Relaxed structures: Ta(110) on NaTaO3(010) (orthorhombic perovskite structure)

The metal film is strained to fit the substrate, and the learned potential PET-MAD placed it. DFT then relaxed the substrate's upper half and the film's two nearest planes, with the rest of the film rigid.

The interface (16 Na, 48 O and 48 Ta atoms), relaxed in r2SCAN+rVV10:
112
Lattice="0 5.5038 0 -10.8696 0 0 0 0 35.6242" pbc="T T F"
Na -6.918 3.98 5.5
Na -1.484 3.98 5.5
O -10.575 2.871 5.948
O -5.14 2.871 5.948
O -8.678 5.152 5.887
O -3.243 5.152 5.887
Na -7.053 1.205 6.636
Na -1.618 1.205 6.636
Ta -9.627 4.029 6.962
Ta -4.192 4.029 6.962
O -8.02 2.97 7.484
O -2.585 2.97 7.484
O -5.636 5.275 7.498
O -0.201 5.275 7.498
O -9.726 3.884 9.1
O -4.291 3.884 9.1
O -9.244 1.133 9.268
O -3.809 1.133 9.268
Ta -10.811 0.085 9.435
Ta -5.377 0.085 9.435
Ta -8.075 2.81 9.454
Ta -2.64 2.81 9.454
O -6.566 1.579 9.598
O -1.131 1.579 9.598
O -6.96 4.309 9.819
O -1.525 4.309 9.819
Na -8.126 0.162 11.366
Na -2.691 0.162 11.366
O -8.55 2.685 11.369
O -3.115 2.685 11.369
Na -5.452 2.945 11.358
Na -0.018 2.945 11.358
O -10.468 5.394 11.372
O -5.033 5.394 11.372
O -6.576 1.59 13.015
O -1.141 1.59 13.015
O -7.011 4.342 13.015
O -1.577 4.342 13.015
Ta -5.435 0 13.305
Ta 0 0 13.305
Ta -8.152 2.752 13.305
Ta -2.717 2.752 13.305
O -9.264 1.152 13.566
O -3.879 1.167 13.59
O -9.747 3.902 13.588
O -4.273 3.927 13.628
Na -5.437 2.653 15.25
Na -2.672 5.449 15.194
O -5.843 0.044 15.25
O -0.237 0.171 15.273
Na -10.823 2.591 15.261
O -2.364 2.67 15.255
O -7.84 2.875 15.273
Na -8.273 5.325 15.304
O -4.304 3.928 16.927
O -9.693 3.96 16.946
O -1.698 4.454 17.042
Ta -5.356 0.003 17.115
O -3.85 1.213 17.178
O -6.531 1.657 17.233
Ta -8.13 2.654 17.199
Ta -2.6 2.751 17.185
Ta -0.079 5.388 17.245
O -9.322 1.17 17.295
O -1.096 1.635 17.498
O -7.019 4.412 17.596
O -5.449 0.048 19.122
O -8.105 2.892 19.192
O -2.714 3.235 19.186
O -0.232 4.885 19.226
Na -9.59 1.154 19.704
Na -4.402 1.876 19.7
Ta -6.868 4.341 19.653
Ta -1.339 3.748 20.439
Na -3.934 4.813 20.398
Na -9.513 3.795 20.488
O -5.668 3.309 20.638
O -8.027 5.446 20.594
O -0.288 2.245 20.684
O -1.869 5.347 21.59
Ta -8.207 0.008 22.693
Ta -5.515 3.291 22.685
Ta -0.099 2.248 22.78
Ta -2.821 1.271 22.924
Ta -0.14 4.958 23.041
Ta -2.84 3.99 23.062
Ta -5.495 0.559 23.184
Ta -8.221 2.746 23.24
Ta -1.452 0.348 25.317
Ta -9.606 1.064 25.272
Ta -4.15 2.323 25.291
Ta -1.442 3.082 25.345
Ta -9.612 3.822 25.336
Ta -6.872 4.418 25.264
Ta -6.869 1.663 25.368
Ta -4.144 5.077 25.366
Ta -5.512 0.666 27.689
Ta -2.795 1.354 27.689
Ta -0.077 2.042 27.689
Ta -8.23 2.73 27.689
Ta -5.512 3.418 27.689
Ta -2.795 4.106 27.689
Ta -0.077 4.793 27.689
Ta -8.23 5.481 27.689
Ta -1.436 0.322 30.02
Ta -9.588 1.01 30.02
Ta -6.871 1.698 30.02
Ta -4.154 2.386 30.02
Ta -1.436 3.074 30.02
Ta -9.588 3.762 30.02
Ta -6.871 4.45 30.02
Ta -4.154 5.138 30.02

The substrate's slab alone (16 Na, 48 O and 16 Ta atoms), relaxed in r2SCAN+rVV10:
80
Lattice="0 5.5038 0 -10.8696 0 0 0 0 35.6242" pbc="T T F"
Na -6.918 3.98 5.5
Na -1.484 3.98 5.5
O -10.575 2.871 5.948
O -5.14 2.871 5.948
O -8.678 5.152 5.887
O -3.243 5.152 5.887
Na -7.053 1.205 6.636
Na -1.618 1.205 6.636
Ta -9.627 4.029 6.962
Ta -4.192 4.029 6.962
O -8.02 2.97 7.484
O -2.585 2.97 7.484
O -5.636 5.275 7.498
O -0.201 5.275 7.498
O -9.726 3.884 9.1
O -4.291 3.884 9.1
O -9.244 1.133 9.268
O -3.809 1.133 9.268
Ta -10.811 0.085 9.435
Ta -5.377 0.085 9.435
Ta -8.075 2.81 9.454
Ta -2.64 2.81 9.454
O -6.566 1.579 9.598
O -1.131 1.579 9.598
O -6.96 4.309 9.819
O -1.525 4.309 9.819
Na -8.126 0.162 11.366
Na -2.691 0.162 11.366
O -8.55 2.685 11.369
O -3.115 2.685 11.369
Na -5.452 2.945 11.358
Na -0.018 2.945 11.358
O -10.468 5.394 11.372
O -5.033 5.394 11.372
O -6.576 1.59 13.015
O -1.141 1.59 13.015
O -7.011 4.342 13.015
O -1.577 4.342 13.015
Ta -5.435 0 13.305
Ta 0 0 13.305
Ta -8.152 2.752 13.305
Ta -2.717 2.752 13.305
O -9.287 1.158 13.606
O -3.857 1.158 13.619
O -9.73 3.906 13.575
O -4.302 3.911 13.59
O -5.861 0.087 15.238
O -0.374 0.067 15.24
Na -10.839 2.58 15.231
Na -5.409 2.578 15.238
O -7.756 2.85 15.246
O -2.318 2.878 15.229
Na -8.194 5.31 15.26
Na -2.704 5.307 15.251
O -9.682 3.939 16.768
O -4.274 3.926 16.829
O -3.854 1.169 16.948
O -9.267 1.166 17.096
Ta -5.355 5.438 17.123
Ta -2.636 2.645 17.167
Ta -8.098 2.683 17.19
Ta -10.798 5.42 17.186
O -1.077 1.606 17.328
O -6.493 1.693 17.392
O -7.047 4.444 17.483
O -1.586 4.352 17.495
O -2.928 2.895 19.089
O -8.37 3.084 19.108
O -10.751 5.219 19.122
O -5.359 5.412 19.109
Na -4.993 2.066 19.396
Ta -7.049 4.456 19.625
Ta -1.43 4.074 19.683
Na -9.726 1.524 19.898
O -8.041 0.107 20.594
O -0.404 2.952 20.666
O -6.122 3.422 20.79
O -2.251 5.139 20.849
Na -4.321 4.684 21.107
Na -9.653 4.279 21.24

The substrate's slab alone (16 Na, 48 O and 16 Ta atoms), relaxed in r2SCAN+rVV10:
80
Lattice="0 5.5038 0 -10.8696 0 0 0 0 35.6242" pbc="T T F"
Na -6.918 3.98 5.5
Na -1.484 3.98 5.5
O -10.575 2.871 5.948
O -5.14 2.871 5.948
O -8.678 5.152 5.887
O -3.243 5.152 5.887
Na -7.053 1.205 6.636
Na -1.618 1.205 6.636
Ta -9.627 4.029 6.962
Ta -4.192 4.029 6.962
O -8.02 2.97 7.484
O -2.585 2.97 7.484
O -5.636 5.275 7.498
O -0.201 5.275 7.498
O -9.726 3.884 9.1
O -4.291 3.884 9.1
O -9.244 1.133 9.268
O -3.809 1.133 9.268
Ta -10.811 0.085 9.435
Ta -5.377 0.085 9.435
Ta -8.075 2.81 9.454
Ta -2.64 2.81 9.454
O -6.566 1.579 9.598
O -1.131 1.579 9.598
O -6.96 4.309 9.819
O -1.525 4.309 9.819
Na -8.126 0.162 11.366
Na -2.691 0.162 11.366
O -8.55 2.685 11.369
O -3.115 2.685 11.369
Na -5.452 2.945 11.358
Na -0.018 2.945 11.358
O -10.468 5.394 11.372
O -5.033 5.394 11.372
O -6.576 1.59 13.015
O -1.141 1.59 13.015
O -7.011 4.342 13.015
O -1.577 4.342 13.015
Ta -5.435 0 13.305
Ta 0 0 13.305
Ta -8.152 2.752 13.305
Ta -2.717 2.752 13.305
O -9.29 1.159 13.618
O -3.855 1.159 13.618
O -9.733 3.907 13.576
O -4.299 3.907 13.576
O -5.835 0.06 15.239
O -0.4 0.06 15.239
Na -10.844 2.593 15.24
Na -5.409 2.593 15.24
O -7.753 2.874 15.237
O -2.318 2.874 15.237
Na -8.169 5.311 15.255
Na -2.734 5.311 15.255
O -9.68 3.949 16.793
O -4.246 3.949 16.793
O -9.286 1.176 17.009
O -3.851 1.176 17.009
Ta -8.095 2.669 17.174
Ta -2.66 2.669 17.174
Ta -10.794 5.447 17.156
Ta -5.359 5.447 17.156
O -6.529 1.622 17.334
O -1.094 1.622 17.334
O -7.013 4.377 17.511
O -1.579 4.377 17.511
O -8.353 2.98 19.11
O -2.918 2.98 19.11
O -10.745 5.295 19.126
O -5.311 5.295 19.126
Ta -6.918 4.235 19.648
Ta -1.483 4.235 19.648
Na -9.781 1.558 19.97
Na -4.347 1.558 19.97
O -5.965 3.117 20.726
O -0.531 3.117 20.726
O -7.87 5.391 20.659
O -2.435 5.391 20.659
Na -9.646 4.291 21.133
Na -4.212 4.291 21.133

The strained film alone (32 Ta atoms), relaxed in r2SCAN+rVV10:
32
Lattice="0 5.5038 0 -10.8696 0 0 0 0 35.6242" pbc="T T F"
Ta -5.425 0.501 23.065
Ta -2.708 1.189 23.065
Ta -10.86 1.877 23.065
Ta -8.142 2.565 23.065
Ta -5.425 3.253 23.065
Ta -2.708 3.941 23.065
Ta -10.86 4.629 23.065
Ta -8.142 5.317 23.065
Ta -1.35 0.157 25.331
Ta -9.502 0.845 25.331
Ta -6.785 1.532 25.331
Ta -4.068 2.22 25.331
Ta -1.35 2.909 25.331
Ta -9.502 3.596 25.331
Ta -6.785 4.284 25.331
Ta -4.068 4.972 25.331
Ta -5.427 0.5 27.687
Ta -2.71 1.188 27.687
Ta -10.862 1.876 27.687
Ta -8.144 2.564 27.687
Ta -5.427 3.252 27.687
Ta -2.71 3.94 27.687
Ta -10.862 4.628 27.687
Ta -8.144 5.316 27.687
Ta -1.351 0.156 30.017
Ta -9.503 0.844 30.017
Ta -6.786 1.532 30.017
Ta -4.068 2.22 30.017
Ta -1.351 2.908 30.017
Ta -9.503 3.596 30.017
Ta -6.786 4.284 30.017
Ta -4.068 4.972 30.017
